Relaxed structures: Fm-3m TiC(100) on Cmcm BaZnOS(010)

8 cells of TiC(100) on 3 of BaZnOS(010), with [011] along [001]; the film is strained by −0.4% and −3.6% in the plane and +1.1% along its normal. The learned potential PET-MAD placed the film on the substrate, for up to three pairs of terminations. DFT then relaxed up to 6 Å on each side of the interface, with the rest of the substrate held and the rest of the film rigid, and the same atoms of each slab alone.

The interface (18 Ba, 48 C, 18 O, 18 S, 48 Ti and 18 Zn atoms), relaxed in r2SCAN+rVV10:
168
Lattice="0 6.0943 0 -11.7958 0 0 0 0 44.8" pbc="T T F"
S -9.831 1.525 6.808
S -5.899 1.525 6.808
S -1.967 1.525 6.808
Zn -7.866 1.521 7.976
Zn -3.934 1.521 7.976
Zn -0.002 1.521 7.976
Ba -9.829 4.568 7.976
Ba -5.896 4.568 7.976
Ba -1.965 4.568 7.976
O -7.868 3.073 9.27
O -3.936 3.073 9.27
O -0.004 3.073 9.27
O -7.867 6.058 9.26
O -3.935 6.058 9.26
O -0.003 6.058 9.26
Ba -9.826 1.526 10.614
Ba -5.894 1.526 10.614
Ba -1.962 1.526 10.614
Zn -7.864 4.57 10.558
Zn -3.932 4.57 10.558
Zn 0 4.57 10.558
S -9.83 4.571 11.754
S -5.898 4.571 11.754
S -1.966 4.571 11.754
S -7.864 1.524 13.206
S -3.932 1.524 13.206
S 0 1.524 13.206
Ba -7.864 4.571 14.318
Ba -3.932 4.571 14.318
Ba 0 4.571 14.318
Zn -9.83 1.524 14.425
Zn -5.898 1.524 14.425
Zn -1.966 1.524 14.425
O -9.83 0 15.689
O -5.898 0 15.689
O -1.966 0 15.689
O -9.83 3.047 15.689
O -5.898 3.047 15.689
O -1.966 3.047 15.689
Zn -9.83 4.571 16.953
Zn -5.898 4.571 16.953
Zn -1.966 4.571 16.953
Ba -7.864 1.524 17.061
Ba -3.932 1.524 17.061
Ba 0 1.524 17.061
S -7.864 4.571 18.173
S -3.932 4.571 18.173
S 0 4.571 18.173
S -9.811 1.522 19.612
S -5.919 1.522 19.61
S -1.966 1.522 19.558
Ba -9.828 4.568 20.746
Ba -5.902 4.568 20.745
Ba -1.967 4.569 20.686
Zn -3.928 1.518 20.776
Zn -0.006 1.52 20.777
Zn -7.865 1.519 20.856
O -3.913 0.028 22.05
O -0.021 0.034 22.056
O -3.913 2.998 22.061
O -0.023 3.003 22.059
O -7.865 0.029 22.154
O -7.864 3.005 22.158
Zn -3.9 4.565 23.274
Zn -0.036 4.567 23.276
Ba -1.968 1.524 23.436
Zn -7.864 4.566 23.398
Ba -9.853 1.52 23.48
Ba -5.877 1.523 23.479
S -9.91 4.563 24.443
S -5.82 4.566 24.443
S -1.969 4.57 24.427
C -3.47 3 27.041
C -0.495 2.999 27.043
Ti -1.982 4.539 27.046
C -3.47 6.078 27.047
C -0.495 6.078 27.048
C -9.341 2.99 27.114
C -6.421 2.991 27.111
Ti -10.802 4.539 27.091
Ti -4.959 4.539 27.088
C -9.341 6.088 27.119
C -6.421 6.087 27.117
Ti -10.825 1.492 27.244
Ti -4.936 1.492 27.243
Ti -1.983 1.491 27.227
Ti -7.881 4.539 27.206
Ti -7.881 1.492 27.259
C -10.834 1.492 29.302
C -7.881 1.492 29.323
C -4.928 1.492 29.301
C -1.983 1.492 29.283
Ti -9.361 3.023 29.337
Ti -6.4 3.023 29.336
Ti -3.454 3.033 29.31
Ti -0.511 3.032 29.311
C -10.834 4.538 29.272
C -7.881 4.538 29.293
C -4.928 4.538 29.271
C -1.983 4.538 29.261
Ti -3.454 6.044 29.309
Ti -0.511 6.044 29.31
Ti -9.361 6.054 29.337
Ti -6.4 6.054 29.336
Ti -10.835 1.491 31.486
Ti -7.881 1.491 31.487
Ti -4.926 1.491 31.486
Ti -1.983 1.491 31.481
C -9.358 3.017 31.478
C -6.404 3.017 31.478
C -3.455 3.015 31.466
C -0.511 3.015 31.467
Ti -10.832 4.539 31.487
Ti -7.881 4.538 31.497
Ti -4.929 4.539 31.487
Ti -1.983 4.539 31.481
C -9.358 6.061 31.478
C -6.404 6.061 31.478
C -3.455 6.062 31.467
C -0.511 6.062 31.467
C -10.829 1.49 33.668
C -7.88 1.49 33.668
C -4.931 1.49 33.668
C -1.982 1.49 33.668
Ti -9.356 3.016 33.657
Ti -6.407 3.016 33.657
Ti -3.458 3.016 33.657
Ti -0.509 3.016 33.657
C -10.829 4.538 33.668
C -7.88 4.538 33.668
C -4.931 4.538 33.668
C -1.982 4.538 33.668
Ti -9.356 6.063 33.657
Ti -6.407 6.063 33.657
Ti -3.458 6.063 33.657
Ti -0.509 6.063 33.657
Ti -10.829 1.493 35.819
Ti -7.88 1.493 35.819
Ti -4.931 1.493 35.819
Ti -1.982 1.493 35.819
C -9.357 3.014 35.84
C -6.408 3.014 35.84
C -3.459 3.014 35.84
C -0.51 3.014 35.84
Ti -10.829 4.54 35.819
Ti -7.88 4.54 35.819
Ti -4.931 4.54 35.819
Ti -1.982 4.54 35.819
C -9.357 6.061 35.84
C -6.408 6.061 35.84
C -3.459 6.061 35.84
C -0.51 6.061 35.84
Ti -9.356 3.015 37.932
Ti -6.407 3.015 37.932
Ti -3.458 3.015 37.932
Ti -0.509 3.015 37.932
Ti -9.356 6.062 37.932
Ti -6.407 6.062 37.932
Ti -3.458 6.062 37.932
Ti -0.509 6.062 37.932
C -10.829 1.491 38.041
C -7.88 1.491 38.041
C -4.932 1.491 38.041
C -1.983 1.491 38.041
C -10.829 4.538 38.041
C -7.88 4.538 38.041
C -4.932 4.538 38.041
C -1.983 4.538 38.041

The strained slab of Fm-3m TiC(100) alone (48 C and 48 Ti atoms), relaxed in r2SCAN+rVV10:
96
Lattice="0 6.0943 0 -11.7958 0 0 0 0 24" pbc="T T F"
C -9.355 3.013 6.512
C -6.406 3.013 6.512
C -3.457 3.013 6.511
C -0.508 3.013 6.512
C -9.355 6.06 6.511
C -6.406 6.06 6.511
C -3.457 6.06 6.512
C -0.508 6.06 6.511
Ti -10.83 1.49 6.62
Ti -7.881 1.49 6.62
Ti -4.932 1.489 6.62
Ti -1.983 1.49 6.62
Ti -10.83 4.537 6.62
Ti -7.881 4.537 6.62
Ti -4.932 4.537 6.62
Ti -1.983 4.537 6.62
C -10.83 1.49 8.717
C -7.881 1.49 8.717
C -4.932 1.49 8.717
C -1.983 1.49 8.718
C -10.83 4.537 8.717
C -7.881 4.537 8.717
C -4.932 4.537 8.717
C -1.983 4.537 8.717
Ti -9.355 3.013 8.754
Ti -6.406 3.013 8.754
Ti -3.457 3.013 8.754
Ti -0.508 3.013 8.754
Ti -9.355 6.06 8.754
Ti -6.406 6.06 8.754
Ti -3.457 6.06 8.754
Ti -0.508 6.06 8.754
Ti -10.829 1.489 10.917
Ti -7.881 1.489 10.917
Ti -4.932 1.489 10.917
Ti -1.983 1.489 10.917
C -9.355 3.013 10.9
C -6.406 3.013 10.9
C -3.457 3.013 10.9
C -0.508 3.013 10.9
Ti -10.829 4.536 10.917
Ti -7.881 4.536 10.917
Ti -4.931 4.536 10.917
Ti -1.983 4.536 10.917
C -9.355 6.06 10.9
C -6.406 6.06 10.9
C -3.457 6.06 10.9
C -0.508 6.06 10.9
C -10.828 1.488 13.096
C -7.879 1.488 13.096
C -4.93 1.488 13.096
C -1.981 1.488 13.096
Ti -9.356 3.014 13.084
Ti -6.407 3.014 13.084
Ti -3.458 3.014 13.084
Ti -0.509 3.014 13.084
C -10.828 4.535 13.096
C -7.879 4.535 13.096
C -4.93 4.535 13.096
C -1.981 4.535 13.096
Ti -9.356 6.061 13.084
Ti -6.407 6.061 13.084
Ti -3.458 6.061 13.084
Ti -0.509 6.061 13.084
Ti -10.828 1.49 15.247
Ti -7.879 1.49 15.247
Ti -4.93 1.49 15.247
Ti -1.982 1.49 15.247
Ti -10.828 4.538 15.247
Ti -7.879 4.538 15.247
Ti -4.93 4.538 15.247
Ti -1.982 4.538 15.247
C -9.356 3.012 15.268
C -6.407 3.012 15.268
C -3.458 3.012 15.268
C -0.509 3.012 15.268
C -9.356 6.059 15.268
C -6.407 6.059 15.268
C -3.458 6.059 15.268
C -0.509 6.059 15.268
Ti -9.355 3.013 17.36
Ti -6.407 3.013 17.36
Ti -3.458 3.013 17.36
Ti -0.508 3.013 17.36
Ti -9.355 6.06 17.36
Ti -6.407 6.06 17.36
Ti -3.458 6.06 17.36
Ti -0.508 6.06 17.36
C -10.829 1.489 17.469
C -7.88 1.489 17.469
C -4.931 1.489 17.469
C -1.982 1.489 17.469
C -10.829 4.536 17.469
C -7.88 4.536 17.469
C -4.931 4.536 17.469
C -1.982 4.536 17.469
